Relaxed structures from a DFT study of an adlayer of MoCp on Si-terminated hexagonal MoSi2(10-11)

They can include metastable forms and reference structures, such as a clean host or a free molecule. Learned potentials proposed many of the starting structures, and made any amorphous part.

A slab (C30H30Mo36Si70, net moment 0.2 μB), relaxed in rev-vdW-DF2 with the first 45 atoms held:
166
Lattice="13.8718 0 0 -5.2924 12.8226 0 0 0 27.5" pbc="T T F"
Si 7.802 1.327 6.018
Si 2.546 1.763 6
Si 3.97 3.891 6.018
Si -1.287 4.328 6
Si 0.137 6.456 6.018
Si 8.752 6.892 6
Si -3.696 9.02 6.018
Si 4.919 9.457 6
Si 6.343 11.585 6.018
Si 1.086 12.021 6
Si 11.927 1.24 6.596
Si 8.094 3.804 6.596
Si 4.261 6.369 6.596
Si 0.429 8.933 6.596
Si -3.404 11.498 6.596
Si 5.538 2.025 7.139
Mo 0.258 2.458 7.148
Si 1.705 4.59 7.139
Mo 10.297 5.023 7.148
Si -2.128 7.154 7.139
Mo 6.464 7.587 7.148
Si 7.911 9.719 7.139
Mo 2.631 10.152 7.148
Si 4.079 12.283 7.139
Mo -1.202 12.716 7.148
Mo 9.633 1.958 7.717
Mo 5.8 4.523 7.717
Mo 1.968 7.087 7.717
Mo -1.865 9.652 7.717
Mo 8.174 12.216 7.717
Mo 7.054 0.176 8.287
Si 1.803 0.589 8.296
Mo 3.221 2.74 8.287
Si 11.842 3.153 8.296
Mo -0.612 5.305 8.287
Si 8.009 5.718 8.296
Mo 9.427 7.869 8.287
Si 4.176 8.282 8.296
Mo 5.594 10.434 8.287
Si 0.343 10.847 8.296
Si 11.172 0.112 8.839
Si 7.34 2.676 8.839
Si 3.507 5.241 8.839
Si -0.326 7.805 8.839
Si -4.159 10.37 8.839
Si 13.307 1.337 9.328
Si -2.035 11.573 9.347
Si 4.653 0.866 9.415
Si 0.859 3.46 9.396
Si 9.475 3.885 9.401
Si 10.929 5.987 9.418
Si 5.668 6.437 9.39
Si 7.053 8.566 9.389
Si 1.819 9.013 9.358
Si 3.242 11.132 9.386
Si 8.799 0.788 10.1
Si 4.988 3.307 10.068
Si 1.144 5.907 10.105
Si -2.701 8.442 10.119
Si 7.318 10.997 10.1
Si 2.396 1.539 10.545
Mo 11.034 1.961 10.508
Mo -0.496 9.674 10.515
Si 1.021 11.827 10.488
Mo -4.341 12.193 10.502
Si -1.354 4.133 10.593
Mo 7.182 4.554 10.583
Si 8.704 6.695 10.604
Mo 3.412 7.077 10.555
Si 4.813 9.232 10.683
Mo 6.491 1.466 11.084
Mo 2.674 4 11.121
Mo 8.871 9.187 11.142
Mo 5.036 11.742 11.125
Mo -1.058 6.644 11.202
Mo 0.074 2.192 11.541
Mo 2.455 9.993 11.516
Mo 10.195 4.767 11.618
Mo 6.364 7.357 11.584
Mo -1.438 12.508 11.6
Si 12.525 0.123 11.716
Si 4.859 5.11 11.772
Si -2.747 10.399 11.787
Si 8.79 2.66 11.883
Si 1.149 7.949 11.886
Si 4.084 2.1 12.339
Si 6.613 9.848 12.314
Si 0.3 4.585 12.407
Si 10.475 7.271 12.376
Si 2.577 12.473 12.381
Si 2.42 5.963 12.69
Si 0.31 10.806 12.66
Si 1.596 0.411 12.755
Si 10.191 0.825 12.827
Si 8.243 5.501 12.847
Si 11.823 2.813 12.865
Si -1.226 8.574 12.992
Si 8.779 11.092 13.025
Si 4.467 7.186 13.136
Si 6.329 2.874 13.192
Mo 5.713 0.451 13.72
Mo 0.25 6.652 13.83
Mo 6.17 5.266 13.902
Mo -3.516 9.285 13.876
Mo 6.227 11.772 13.938
H 3.515 10.316 14.03
Mo 13.342 0.848 14.114
C 4.265 10.69 14.727
H 1.72 2.704 14.921
H 7.62 8.898 14.905
H 5.572 8.906 14.989
H -2.19 12.643 15.013
H -0.767 3.734 15.098
H 9.231 6.732 15.091
H -0.503 10.59 15.081
H 3.587 12.79 15.135
H 2.968 6.24 15.247
H 1.998 8.764 15.15
C 5.374 9.949 15.222
C 8.625 8.884 15.31
C -0.237 11.621 15.304
C 4.314 11.997 15.292
C -1.151 12.709 15.316
C 0.867 2.237 15.414
C 9.482 7.749 15.376
C 1.441 7.87 15.421
C -0.449 2.766 15.479
C 1.953 6.537 15.46
C 1.043 12.1 15.7
C 4.851 1.048 15.758
H 4.028 4.258 15.849
C 9.355 10.016 15.815
H 1.937 11.495 15.804
H 4.41 2.022 15.938
H 6.416 2.977 15.9
C 6.268 4.044 15.904
C 5.012 4.721 15.887
C 0.924 5.663 15.892
C 0.086 7.814 15.861
C -3.14 8.173 15.903
H 8.972 11.027 15.905
C 6.214 0.661 15.995
C 0.848 0.948 16.035
H 8.373 4.787 16.021
C 7.309 5.005 15.968
C 5.291 6.118 15.961
C 6.696 6.293 16.002
H 4.572 6.926 16.049
H -0.563 8.669 16.001
C 12.592 1.807 16.129
H 1.029 4.601 16.071
C -0.236 6.448 16.133
H 7.204 7.241 16.107
H -2.299 7.525 16.079
C 6.106 10.794 16.105
H 1.702 0.3 16.198
C -3.213 9.57 16.175
C 5.446 12.052 16.154
H 11.53 1.945 16.311
H 7.018 1.275 16.39
C 13.399 0.695 16.494
H -1.184 6.05 16.487
H -2.422 10.19 16.594
H 6.978 10.5 16.68
H 10.98 0.057 16.806
H 7.8 12.644 17.058

A slab (C35H35Mo37Si70), relaxed in rev-vdW-DF2 with the first 45 atoms held:
177
Lattice="13.8718 0 0 -5.2924 12.8226 0 0 0 27.5" pbc="T T F"
Si 7.802 1.327 6.018
Si 2.546 1.763 6
Si 3.97 3.891 6.018
Si -1.287 4.328 6
Si 0.137 6.456 6.018
Si 8.752 6.892 6
Si -3.696 9.02 6.018
Si 4.919 9.457 6
Si 6.343 11.585 6.018
Si 1.086 12.021 6
Si 11.927 1.24 6.596
Si 8.094 3.804 6.596
Si 4.261 6.369 6.596
Si 0.429 8.933 6.596
Si -3.404 11.498 6.596
Si 5.538 2.025 7.139
Mo 0.258 2.458 7.148
Si 1.705 4.59 7.139
Mo 10.297 5.023 7.148
Si -2.128 7.154 7.139
Mo 6.464 7.587 7.148
Si 7.911 9.719 7.139
Mo 2.631 10.152 7.148
Si 4.079 12.283 7.139
Mo -1.202 12.716 7.148
Mo 9.633 1.958 7.717
Mo 5.8 4.523 7.717
Mo 1.968 7.087 7.717
Mo -1.865 9.652 7.717
Mo 8.174 12.216 7.717
Mo 7.054 0.176 8.287
Si 1.803 0.589 8.296
Mo 3.221 2.74 8.287
Si 11.842 3.153 8.296
Mo -0.612 5.305 8.287
Si 8.009 5.718 8.296
Mo 9.427 7.869 8.287
Si 4.176 8.282 8.296
Mo 5.594 10.434 8.287
Si 0.343 10.847 8.296
Si 11.172 0.112 8.839
Si 7.34 2.676 8.839
Si 3.507 5.241 8.839
Si -0.326 7.805 8.839
Si -4.159 10.37 8.839
Si 13.3 1.33 9.349
Si -2.035 11.566 9.342
Si 4.656 0.86 9.409
Si 0.854 3.453 9.401
Si 9.473 3.888 9.375
Si 10.922 5.997 9.412
Si 5.658 6.442 9.386
Si 7.054 8.576 9.393
Si 1.819 9.011 9.366
Si 3.266 11.121 9.396
Si 8.806 0.769 10.093
Si 4.977 3.294 10.072
Si 1.143 5.903 10.105
Si -2.693 8.455 10.113
Si 7.307 11.022 10.115
Si 2.406 1.542 10.537
Mo 11.028 1.97 10.534
Mo -0.486 9.664 10.533
Si 1.043 11.828 10.471
Mo -4.338 12.187 10.468
Si -1.37 4.126 10.575
Mo 7.177 4.541 10.567
Si 8.688 6.716 10.574
Mo 3.4 7.078 10.554
Si 4.807 9.242 10.698
Mo 6.486 1.462 11.099
Mo 2.661 3.997 11.13
Mo 8.891 9.205 11.138
Mo -1.076 6.628 11.18
Mo 5.052 11.766 11.219
Mo 2.462 9.998 11.525
Mo 0.088 2.191 11.57
Mo 10.156 4.781 11.573
Mo 6.358 7.356 11.584
Mo -1.419 12.501 11.571
Si 12.558 0.127 11.792
Si 8.725 2.659 11.761
Si 4.866 5.079 11.771
Si -2.723 10.4 11.831
Si 1.131 7.95 11.9
Si 10.46 7.242 12.337
Si 6.652 9.829 12.298
Si 4.085 2.072 12.359
Si 0.252 4.607 12.401
Si 2.566 12.484 12.44
Si 0.344 10.873 12.63
Si 1.656 0.326 12.656
Si 2.387 5.953 12.686
Si 8.172 5.624 12.783
Si 10.193 0.888 12.909
Si 11.868 2.922 12.882
Si -1.251 8.515 12.979
Si 4.457 7.122 13.119
Si 8.781 11.053 13.112
Si 6.279 2.843 13.239
Mo 5.713 0.398 13.793
Mo 6.138 5.256 13.927
Mo 0.239 6.643 13.864
Mo -3.526 9.198 13.869
H 3.625 10.173 13.967
Mo 6.281 11.693 13.994
Mo -0.305 0.793 14.193
H 9.471 3.999 14.184
H 1.335 3.344 14.476
C 4.374 10.491 14.693
H 7.652 8.598 14.845
H 5.719 8.718 14.79
H 2.661 1.124 14.902
H 8.205 1.76 14.952
Mo 11.295 1.788 15.008
H 9.363 6.526 15.029
H -0.135 10.363 15.018
C 0.989 2.524 15.099
C 9.693 3.423 15.079
H 2.068 8.71 15.118
C 5.514 9.738 15.098
H -2.093 12.125 15.068
H 2.938 6.145 15.21
C 1.683 1.317 15.316
C 9.564 7.553 15.319
C 8.643 8.637 15.274
C -0.009 11.415 15.266
C -1.07 12.364 15.339
H 3.68 12.526 15.251
C 1.486 7.841 15.416
C 4.401 11.73 15.376
C 9.032 2.228 15.489
C 1.947 6.487 15.458
H 3.899 4.237 15.734
C 1.186 12.033 15.722
C -0.241 2.464 15.833
C 4.875 4.707 15.842
C -3.085 8.045 15.848
C 9.3 9.796 15.81
H 2.137 11.528 15.833
C 4.772 0.755 15.876
H 6.254 2.951 15.937
C 6.125 4.024 15.936
C 0.906 5.662 15.948
C 5.156 6.105 15.941
C 0.147 7.839 15.906
H 8.85 10.774 15.91
H -0.857 3.338 16.022
H 11.317 4.633 16.009
H 4.444 6.921 15.995
H -2.198 7.454 15.974
C 6.164 0.538 16.109
H 4.228 1.661 16.127
C 10.673 3.756 16.051
C 7.161 4.984 16.077
C 6.557 6.269 16.074
H -0.477 8.712 16.062
C 6.23 10.509 16.06
C 0.89 0.463 16.15
H 0.985 4.604 16.16
H 8.214 4.774 16.218
C -0.207 6.494 16.22
H 7.071 7.211 16.219
C -3.24 9.428 16.161
C 5.55 11.741 16.233
C -0.29 1.187 16.51
H 6.853 1.23 16.583
H -2.484 10.082 16.592
H 7.089 10.178 16.627
H -4.093 12.327 16.554
C 9.618 1.806 16.71
H -1.137 6.149 16.665
H 5.8 12.487 16.977
C 10.649 2.734 17.051
H 9.339 0.929 17.29
H 12.884 0.892 17.288
H 11.284 2.682 17.934

A slab (C35H35Mo37Si70, net moment 0.5 μB), relaxed in rev-vdW-DF2 with the first 45 atoms held:
177
Lattice="13.8718 0 0 -5.2924 12.8226 0 0 0 27.5" pbc="T T F"
Si 7.802 1.327 6.018
Si 2.546 1.763 6
Si 3.97 3.891 6.018
Si -1.287 4.328 6
Si 0.137 6.456 6.018
Si 8.752 6.892 6
Si -3.696 9.02 6.018
Si 4.919 9.457 6
Si 6.343 11.585 6.018
Si 1.086 12.021 6
Si 11.927 1.24 6.596
Si 8.094 3.804 6.596
Si 4.261 6.369 6.596
Si 0.429 8.933 6.596
Si -3.404 11.498 6.596
Si 5.538 2.025 7.139
Mo 0.258 2.458 7.148
Si 1.705 4.59 7.139
Mo 10.297 5.023 7.148
Si -2.128 7.154 7.139
Mo 6.464 7.587 7.148
Si 7.911 9.719 7.139
Mo 2.631 10.152 7.148
Si 4.079 12.283 7.139
Mo -1.202 12.716 7.148
Mo 9.633 1.958 7.717
Mo 5.8 4.523 7.717
Mo 1.968 7.087 7.717
Mo -1.865 9.652 7.717
Mo 8.174 12.216 7.717
Mo 7.054 0.176 8.287
Si 1.803 0.589 8.296
Mo 3.221 2.74 8.287
Si 11.842 3.153 8.296
Mo -0.612 5.305 8.287
Si 8.009 5.718 8.296
Mo 9.427 7.869 8.287
Si 4.176 8.282 8.296
Mo 5.594 10.434 8.287
Si 0.343 10.847 8.296
Si 11.172 0.112 8.839
Si 7.34 2.676 8.839
Si 3.507 5.241 8.839
Si -0.326 7.805 8.839
Si -4.159 10.37 8.839
Si -2.036 11.565 9.347
Si 4.663 0.86 9.4
Si 13.301 1.336 9.35
Si 0.874 3.458 9.395
Si 9.487 3.901 9.368
Si 10.915 6.024 9.372
Si 5.649 6.443 9.397
Si 7.04 8.563 9.414
Si 1.808 9.014 9.362
Si 3.262 11.112 9.4
Si 8.825 0.753 10.105
Si 4.98 3.311 10.109
Si 1.109 5.902 10.133
Si -2.705 8.469 10.126
Si 7.314 11.008 10.107
Mo 3.36 7.08 10.469
Mo -0.491 9.657 10.537
Si 1.042 11.812 10.455
Mo -4.321 12.176 10.492
Si 2.46 1.547 10.553
Mo 11.025 2 10.612
Si -1.329 4.089 10.622
Mo 7.186 4.559 10.558
Si 8.651 6.716 10.58
Si 4.821 9.264 10.647
Mo 6.481 1.426 11.072
Mo 2.682 4.042 11.142
Mo 8.87 9.197 11.132
Mo -1.152 6.577 11.164
Mo 5.059 11.775 11.189
Mo 0.182 2.171 11.534
Mo 10.188 4.834 11.561
Mo 6.253 7.365 11.647
Mo 2.487 9.921 11.552
Mo -1.382 12.486 11.571
Si 8.654 2.693 11.67
Si 12.597 0.087 11.802
Si 4.807 5.196 11.759
Si 1.051 7.967 11.927
Si -2.712 10.401 11.903
Si 4.205 2.093 12.345
Si 10.385 7.249 12.332
Si 0.333 4.607 12.438
Si 6.599 9.828 12.373
Si 2.615 12.419 12.383
Si 0.373 10.866 12.622
Si 1.757 0.36 12.675
Si 2.437 6.078 12.714
Si 8.268 5.403 12.837
Si 3.994 8.033 12.773
Si 10.231 0.711 13.016
Si -1.324 8.415 12.984
Si 8.828 10.985 13.042
Si 12.306 2.371 13.138
Si 6.607 2.783 13.261
Mo 5.819 0.416 13.738
Mo 10.097 3.079 13.662
Mo 6.153 5.173 13.762
Mo 0.248 6.657 13.881
Mo -3.58 9.149 13.906
Mo 6.364 11.716 14.02
Mo -0.117 0.541 14.227
H 3.547 10.671 14.286
H 2.635 1.76 14.714
H 3.286 4.958 14.759
H 10.987 5.747 14.83
H 7.481 8.846 14.846
H -1.804 11.82 14.897
H 8.959 6.67 15.042
C 4.365 10.926 14.957
H 0.593 3.369 15.139
H 5.442 8.983 15.118
H 0.432 10.41 15.072
C 10.651 4.785 15.202
C 4.275 5.084 15.188
H 1.655 9.018 15.187
C 1.759 1.494 15.299
H 4.616 7.309 15.303
C 8.474 8.807 15.279
C 0.356 11.475 15.257
C -0.863 12.218 15.261
H 9.31 0.27 15.431
H -1.299 3.725 15.414
H 8.442 4.988 15.397
C 9.274 7.646 15.371
C 5.375 10.03 15.389
C 0.668 2.361 15.54
H 4.858 2.969 15.456
C 11.493 3.678 15.466
C 9.322 4.378 15.487
C 4.98 6.301 15.461
C 1.158 8.102 15.49
C 4.641 12.208 15.526
C 5.107 4.014 15.562
H 2.88 6.737 15.555
C 1.823 6.867 15.654
C 1.402 12.319 15.731
C 4.724 0.682 15.796
C -0.21 7.901 15.832
C 9.233 9.897 15.816
C 1.476 0.247 15.939
C 10.675 2.582 15.872
C 9.325 3.011 15.873
H -0.969 8.672 15.853
H 8.885 10.915 15.884
H 2.419 12.006 15.911
H 4.002 1.447 16.048
C 6.239 5.962 16.024
C 10.517 8.001 15.959
H -3.184 12.196 15.971
C 6.119 0.75 16.064
H 11.017 1.581 16.075
H 8.464 2.402 16.128
C 6.31 4.547 16.1
C 0.891 5.882 16.06
C -0.375 6.524 16.174
H -2.563 7.315 16.206
C -3.376 9.399 16.235
C 6.264 10.745 16.233
H 1.124 4.858 16.334
C 5.815 12.088 16.323
C -0.272 1.667 16.355
H 6.994 6.669 16.363
H 6.631 1.591 16.523
H 7.113 3.969 16.538
H -1.281 6.027 16.51
C 0.225 0.364 16.595
H -2.581 9.975 16.707
H 12.718 2.09 16.811
H 7.098 10.318 16.776
H 11.518 0.016 16.986
H 8.351 12.434 17.233

A slab (C35H35Mo37Si70), relaxed in rev-vdW-DF2 with the first 45 atoms held:
177
Lattice="13.8718 0 0 -5.2924 12.8226 0 0 0 27.5" pbc="T T F"
Si 7.802 1.327 6.018
Si 2.546 1.763 6
Si 3.97 3.891 6.018
Si -1.287 4.328 6
Si 0.137 6.456 6.018
Si 8.752 6.892 6
Si -3.696 9.02 6.018
Si 4.919 9.457 6
Si 6.343 11.585 6.018
Si 1.086 12.021 6
Si 11.927 1.24 6.596
Si 8.094 3.804 6.596
Si 4.261 6.369 6.596
Si 0.429 8.933 6.596
Si -3.404 11.498 6.596
Si 5.538 2.025 7.139
Mo 0.258 2.458 7.148
Si 1.705 4.59 7.139
Mo 10.297 5.023 7.148
Si -2.128 7.154 7.139
Mo 6.464 7.587 7.148
Si 7.911 9.719 7.139
Mo 2.631 10.152 7.148
Si 4.079 12.283 7.139
Mo -1.202 12.716 7.148
Mo 9.633 1.958 7.717
Mo 5.8 4.523 7.717
Mo 1.968 7.087 7.717
Mo -1.865 9.652 7.717
Mo 8.174 12.216 7.717
Mo 7.054 0.176 8.287
Si 1.803 0.589 8.296
Mo 3.221 2.74 8.287
Si 11.842 3.153 8.296
Mo -0.612 5.305 8.287
Si 8.009 5.718 8.296
Mo 9.427 7.869 8.287
Si 4.176 8.282 8.296
Mo 5.594 10.434 8.287
Si 0.343 10.847 8.296
Si 11.172 0.112 8.839
Si 7.34 2.676 8.839
Si 3.507 5.241 8.839
Si -0.326 7.805 8.839
Si -4.159 10.37 8.839
Si 1.824 9.045 9.324
Si 4.668 0.865 9.413
Si 13.306 1.309 9.377
Si 0.845 3.419 9.398
Si 9.471 3.883 9.37
Si 10.889 6.008 9.397
Si 5.673 6.458 9.378
Si 7.075 8.576 9.4
Si 3.248 11.142 9.407
Si -2.029 11.569 9.392
Si 1.152 5.843 9.992
Si 8.802 0.756 10.079
Si 4.985 3.331 10.064
Si -2.672 8.489 10.105
Si 7.335 11.019 10.123
Si 2.382 1.567 10.522
Mo 3.371 7.102 10.46
Mo -4.331 12.18 10.521
Mo 11.023 1.935 10.558
Si -1.389 4.086 10.583
Mo 7.172 4.564 10.555
Si 8.661 6.712 10.552
Si 4.846 9.272 10.617
Mo -0.453 9.664 10.618
Si 0.979 11.775 10.62
Mo 2.68 4.073 11.136
Mo -1.141 6.576 11.076
Mo 6.49 1.465 11.173
Mo 8.931 9.188 11.19
Mo 5.089 11.76 11.165
Mo 2.54 9.891 11.547
Mo 0.089 2.224 11.595
Mo 10.172 4.737 11.569
Mo 6.294 7.385 11.629
Si 1.098 7.74 11.563
Mo -1.407 12.544 11.591
Si 4.806 5.265 11.706
Si 8.787 2.631 11.782
Si 12.588 0.132 11.851
Si -2.633 10.427 11.977
Si 4.062 2.161 12.223
Si 0.385 4.745 12.22
Si 10.412 7.169 12.281
Si 6.633 9.859 12.341
Si 2.849 12.416 12.323
Si 1.668 0.46 12.72
Si 6.379 3.287 12.773
Si 8.284 5.511 12.846
Si 2.546 6.091 12.782
Si 4.099 7.954 12.763
Si 11.834 2.964 12.901
Si -1.378 8.367 12.934
Si 10.248 0.866 12.976
Si 8.791 11.061 13.078
Mo 0.714 11.603 13.292
Si 1.033 9.172 13.425
Mo 6.14 5.409 13.772
Mo -3.686 9.065 13.807
Mo 0.374 6.758 13.851
H 3.798 9.991 14.015
Mo 6.263 11.726 14.075
Mo 13.545 0.698 14.351
H 0.321 3.77 14.44
H 4.464 1.187 14.523
H 8.357 2.56 14.502
H -2.009 11.552 14.551
H 10.073 4.587 14.658
C 4.934 0.253 14.812
C 4.45 10.42 14.767
C 0.301 4.746 14.912
H -1.879 5.208 14.923
C -0.998 11.803 14.866
H 5.993 8.831 15.05
Mo 11.293 1.85 15.088
H 3.912 3.871 15.123
H 8.174 7.353 15.116
H 3.512 12.398 15.086
C 6.287 0.09 15.213
C -0.884 5.483 15.244
H 7.028 0.882 15.257
H 1.89 2.585 15.273
C 9.106 2.679 15.281
C 5.622 9.816 15.312
C 4.295 11.697 15.337
C 10.014 3.775 15.38
C 4.737 4.502 15.446
C -0.052 10.863 15.358
H 2.438 5.088 15.46
C 1.416 5.433 15.478
H 3.894 6.595 15.493
H 10.717 6.587 15.531
C 8.983 7.995 15.455
H 8.043 10.016 15.533
C 4.733 5.918 15.628
C 10.343 7.598 15.623
H -0.242 9.826 15.613
C 1.188 11.541 15.557
H -2.922 12.819 15.648
C 1.191 1.877 15.709
H 6.363 2.991 15.738
C 6.053 4.031 15.728
C 8.914 9.399 15.669
C 1.436 0.489 15.881
H 2.092 11.078 15.935
C 6.871 5.146 16.042
C 6.049 6.314 15.985
C -0.484 6.592 16.044
C -2.777 8.766 15.954
C -3.647 9.873 15.995
H -1.719 8.833 16.149
C -0.112 2.172 16.221
C 0.935 6.586 16.154
H 6.36 7.318 16.248
H 7.922 5.114 16.313
C 6.15 10.722 16.277
H -3.346 10.876 16.259
C 5.344 11.883 16.287
C 9.301 1.839 16.415
H -0.489 3.167 16.42
C -5.022 12.713 16.431
C 10.781 3.604 16.566
H -1.14 7.271 16.562
H 8.736 0.949 16.67
C 13.186 0.933 16.668
H 1.54 7.305 16.702
H 8.739 11.69 16.758
H 11.545 4.279 16.942
H 6.97 10.539 16.961
H 5.417 12.679 17.012
C 10.341 2.406 17.198
H 12.348 0.828 17.348
H 10.718 2.014 18.142

A slab (C35H35Mo37Si70), relaxed in rev-vdW-DF2 with the first 45 atoms held:
177
Lattice="13.8718 0 0 -5.2924 12.8226 0 0 0 27.5" pbc="T T F"
Si 7.802 1.327 6.018
Si 2.546 1.763 6
Si 3.97 3.891 6.018
Si -1.287 4.328 6
Si 0.137 6.456 6.018
Si 8.752 6.892 6
Si -3.696 9.02 6.018
Si 4.919 9.457 6
Si 6.343 11.585 6.018
Si 1.086 12.021 6
Si 11.927 1.24 6.596
Si 8.094 3.804 6.596
Si 4.261 6.369 6.596
Si 0.429 8.933 6.596
Si -3.404 11.498 6.596
Si 5.538 2.025 7.139
Mo 0.258 2.458 7.148
Si 1.705 4.59 7.139
Mo 10.297 5.023 7.148
Si -2.128 7.154 7.139
Mo 6.464 7.587 7.148
Si 7.911 9.719 7.139
Mo 2.631 10.152 7.148
Si 4.079 12.283 7.139
Mo -1.202 12.716 7.148
Mo 9.633 1.958 7.717
Mo 5.8 4.523 7.717
Mo 1.968 7.087 7.717
Mo -1.865 9.652 7.717
Mo 8.174 12.216 7.717
Mo 7.054 0.176 8.287
Si 1.803 0.589 8.296
Mo 3.221 2.74 8.287
Si 11.842 3.153 8.296
Mo -0.612 5.305 8.287
Si 8.009 5.718 8.296
Mo 9.427 7.869 8.287
Si 4.176 8.282 8.296
Mo 5.594 10.434 8.287
Si 0.343 10.847 8.296
Si 11.172 0.112 8.839
Si 7.34 2.676 8.839
Si 3.507 5.241 8.839
Si -0.326 7.805 8.839
Si -4.159 10.37 8.839
Si 1.825 9.043 9.322
Si 4.67 0.861 9.413
Si 13.305 1.313 9.375
Si 0.845 3.419 9.402
Si 9.475 3.886 9.368
Si 10.892 6.013 9.4
Si 5.671 6.456 9.377
Si 7.07 8.579 9.402
Si 3.253 11.143 9.405
Si -2.025 11.565 9.386
Si 1.141 5.833 10.013
Si 8.805 0.763 10.073
Si 4.985 3.329 10.065
Si -2.676 8.486 10.114
Si 7.334 11.026 10.117
Si 2.386 1.572 10.505
Mo 3.369 7.096 10.464
Mo -4.322 12.176 10.51
Mo 11.025 1.943 10.554
Si -1.375 4.1 10.582
Mo 7.17 4.561 10.552
Si 8.659 6.708 10.558
Si 4.847 9.274 10.607
Mo -0.45 9.665 10.623
Si 0.984 11.773 10.611
Mo 2.679 4.064 11.135
Mo -1.144 6.585 11.092
Mo 6.499 1.462 11.17
Mo 8.905 9.192 11.155
Mo 5.097 11.77 11.18
Mo 2.547 9.894 11.537
Mo 0.087 2.232 11.598
Mo 10.169 4.754 11.568
Mo 6.286 7.378 11.628
Si 1.11 7.731 11.564
Mo -1.409 12.532 11.581
Si 4.791 5.263 11.709
Si 12.588 0.14 11.84
Si 8.786 2.649 11.771
Si -2.656 10.387 11.982
Si 4.056 2.145 12.229
Si 0.373 4.732 12.296
Si 10.393 7.199 12.312
Si 6.629 9.839 12.345
Si 2.852 12.409 12.312
Si 1.694 0.484 12.659
Si 6.384 3.283 12.768
Si 8.264 5.494 12.84
Si 2.544 6.072 12.796
Si 4.088 7.992 12.756
Si 10.259 0.878 12.946
Si 11.819 3.049 12.876
Si -1.379 8.373 12.975
Si 8.833 10.989 13.064
Mo 0.719 11.62 13.279
Si 1.035 9.198 13.393
Mo 6.119 5.399 13.77
Mo 0.389 6.803 13.866
Mo -3.631 9.061 13.914
H 3.638 10.175 14.108
Mo 6.276 11.703 14.056
Mo -0.207 0.555 14.298
H 4.791 1.349 14.508
H 8.374 2.623 14.595
H 10.166 4.601 14.587
H -2.027 11.888 14.564
H 7.512 8.386 14.651
C 5.111 0.355 14.808
C 4.361 10.546 14.825
C -0.983 12 14.839
H 2.837 1.092 14.981
Mo 11.346 1.841 15.012
H 1.205 3.142 14.973
H 3.756 3.964 15.022
H -0.468 4.096 14.959
H 5.708 8.801 15.074
C 6.421 0.023 15.235
H -2.135 6.116 15.204
H 9.222 6.422 15.244
C 8.436 8.513 15.203
H 3.616 12.581 15.202
H 7.238 0.732 15.313
C 9.174 2.741 15.322
C 10.113 3.813 15.334
C -0.17 5.081 15.305
C 5.49 9.834 15.314
C -0.166 10.94 15.312
C 1.847 1.086 15.414
C 4.611 4.533 15.383
H 3.864 6.651 15.45
C 4.356 11.825 15.407
C 0.995 2.205 15.469
C -1.085 6.154 15.468
C 9.369 7.474 15.468
H -0.519 9.935 15.512
C 1.152 11.456 15.549
C 4.676 5.944 15.597
H 6.155 2.935 15.695
C 5.894 3.99 15.692
H 2.038 4.945 15.725
C 1.127 5.534 15.7
C 8.996 9.733 15.707
H 8.523 10.703 15.671
H 1.999 10.892 15.927
C 6.759 5.056 16.049
C 6.002 6.267 15.991
C -0.353 7.272 15.986
C 1.223 0.004 16.103
C 1.015 6.889 16.121
C 10.485 8.044 16.129
C -0.181 1.837 16.208
C 6.167 10.681 16.235
H -3.637 11.845 16.231
H 6.377 7.249 16.259
H -0.76 8.237 16.26
C -3.598 9.44 16.261
C 5.482 11.924 16.284
C 9.45 1.901 16.435
H 7.798 4.961 16.351
C 10.962 3.649 16.461
H 1.819 7.511 16.505
C -0.01 0.466 16.627
H -0.874 2.554 16.645
H -2.571 7.498 16.569
H 8.883 1.034 16.756
H 11.751 4.328 16.769
H -2.921 10.125 16.768
H 7.011 10.403 16.854
H 5.704 12.727 16.979
C 10.568 2.45 17.128
H 7.9 12.729 17.273
H 11.017 2.047 18.036
